Relaxed structures: In0.3125Al0.5Ga0.1875P/In0.125Al0.875As on In0.375Ga0.625P(001)

Each layer is strained to the substrate's lattice, and an alloy is one quasirandom cell.

Bulk In0.3125Al0.5Ga0.1875P, strained in its (001) plane (8 Al, 3 Ga, 5 In and 16 P atoms), relaxed in r2SCAN+rVV10:
32
Lattice="7.9253 0 0 0 7.9253 0 0 0 11.13" pbc="T T T"
In 3.963 0.002 0.645
In 7.924 0.001 0.647
Al 3.964 3.96 0.643
Ga 7.922 3.959 0.635
P 5.933 3.871 1.979
P 1.991 4.056 1.975
P 5.943 0.104 2.179
P 1.982 7.821 2.18
In 2 2.031 3.502
Ga 5.927 2.039 3.504
Al 2 5.886 3.503
In 5.925 5.895 3.505
P 7.828 2.09 4.893
P 0.099 5.831 4.894
P 4.06 1.993 4.981
P 3.865 5.934 4.984
Al 3.965 0.003 6.32
In 7.924 0 6.309
Al 3.964 3.962 6.305
Al 7.922 3.961 6.304
P 1.98 3.946 7.627
P 5.943 3.982 7.629
P 2.077 0.006 7.763
P 5.851 7.92 7.762
Al 1.994 2.024 9.014
Ga 5.929 2.035 9.018
Al 1.996 5.892 9.017
Al 5.931 5.903 9.022
P 0.009 2.073 10.324
P 3.95 2.089 10.346
P 3.973 5.834 10.347
P 7.916 5.849 10.324

Bulk In0.125Al0.875As, strained in its (001) plane (In0.125Al0.875As), relaxed in r2SCAN+rVV10:
{"group": "C2", "cell": {"a": 11.208, "b": 11.208, "c": 11.649, "beta": 90.0}, "sites": [["Al", "4c", 0.1231, 0.3747, 0.873], ["Al", "4c", 0.1232, 0.3753, 0.377], ["Al", "4c", 0.1245, 0.6229, 0.6228], ["Al", "4c", 0.1246, 0.127, 0.1273], ["Al", "4c", 0.1253, 0.127, 0.623], ["Al", "4c", 0.1256, 0.6229, 0.1269], ["Al", "4c", 0.1269, 0.8746, 0.377], ["As", "2a", 0, 0.2499, 0], ["As", "2a", 0, 0.7378, 0], ["As", "2b", 0, 0.2516, 0.5], ["As", "2b", 0, 0.7498, 0.5], ["As", "4c", 0.0009, 0.4993, 0.2517], ["As", "4c", 0.006, 0.0061, 0.2578], ["As", "4c", 0.2434, 0.2443, 0.2594], ["As", "4c", 0.2441, 0.5064, 0.9922], ["As", "4c", 0.2493, 0.4994, 0.4983], ["As", "4c", 0.2499, 0.2498, 0.7499], ["In", "4c", 0.1271, 0.8757, 0.8729]]}

A superlattice of the two layers (30 Al, 24 As, 5 Ga, 13 In and 24 P atoms), relaxed in r2SCAN:
96
Lattice="7.9253 0 0 0 7.9253 0 0 0 34.1751" pbc="T T T"
Ga 0.016 3.982 0.702
Al 3.948 3.981 0.708
In 0.016 7.898 0.697
In 3.948 7.895 0.688
P 5.934 3.876 2.012
P 1.995 4.09 2.046
P 5.941 0.104 2.202
P 1.985 7.804 2.24
In 2.003 2.034 3.529
Ga 5.927 2.038 3.53
In 5.924 5.901 3.538
Al 2.001 5.896 3.578
P 7.829 2.093 4.914
P 0.089 5.833 4.935
P 4.061 1.995 5.005
P 3.876 5.937 5.027
Al 3.968 0.008 6.344
In 7.923 0.007 6.329
Al 3.967 3.96 6.328
Al 7.92 3.958 6.328
P 1.981 3.946 7.64
P 5.944 3.979 7.644
P 2.078 0.008 7.774
P 5.852 7.923 7.775
Al 1.995 2.024 9.019
Ga 5.93 2.034 9.02
Al 1.997 5.895 9.02
Al 5.931 5.905 9.024
P 0.008 2.071 10.316
P 3.954 2.087 10.339
P 3.975 5.837 10.342
P 7.916 5.852 10.318
Ga 7.918 3.957 11.743
In 3.968 0.005 11.765
In 7.919 0.003 11.767
Al 3.968 3.958 11.754
P 5.933 3.871 13.087
P 1.991 4.046 13.063
P 5.943 0.104 13.305
P 1.982 7.833 13.287
In 1.998 2.043 14.609
Ga 5.929 2.047 14.616
Al 1.996 5.878 14.566
In 5.925 5.887 14.617
P 7.829 2.101 16.007
P 0.123 5.815 15.967
P 4.057 2.007 16.089
P 3.835 5.916 16.053
Al 0.021 3.977 17.41
Al 3.943 3.977 17.414
In 0.027 7.907 17.369
Al 3.94 7.909 17.362
As 5.947 4.087 18.78
As 5.845 7.805 18.836
As 2.084 0.018 18.936
As 1.98 3.941 18.878
Al 1.994 1.992 20.345
In 5.933 1.997 20.296
Al 1.994 5.931 20.313
Al 5.932 5.931 20.342
As 0.006 5.945 21.75
As 0.084 1.98 21.835
As 3.956 5.934 21.769
As 3.878 1.986 21.855
Al 0.012 3.979 23.216
Al 3.952 3.978 23.215
Al 0.011 7.908 23.215
Al 3.951 7.906 23.216
As 1.993 3.973 24.641
As 5.932 3.964 24.623
As 5.942 7.923 24.633
As 1.982 7.916 24.651
Al 1.999 1.987 26.057
Al 5.924 1.986 26.058
Al 1.998 5.939 26.057
Al 5.922 5.938 26.057
As 0.002 2.062 27.435
As 0.006 5.862 27.416
As 3.959 1.965 27.527
As 3.95 5.959 27.508
Al 0.019 3.974 28.918
Al 3.946 3.973 28.921
In 0.021 7.914 28.977
Al 3.941 7.912 28.979
As 5.947 4.05 30.288
As 1.981 3.969 30.377
As 5.846 7.839 30.462
As 2.078 7.921 30.551
Al 1.993 2.037 31.873
In 5.929 2.04 31.914
Al 1.996 5.888 31.901
Al 5.932 5.884 31.868
As 3.983 5.821 33.31
As 7.909 5.843 33.292
As 0.117 2.075 33.39
As 3.838 2.09 33.411
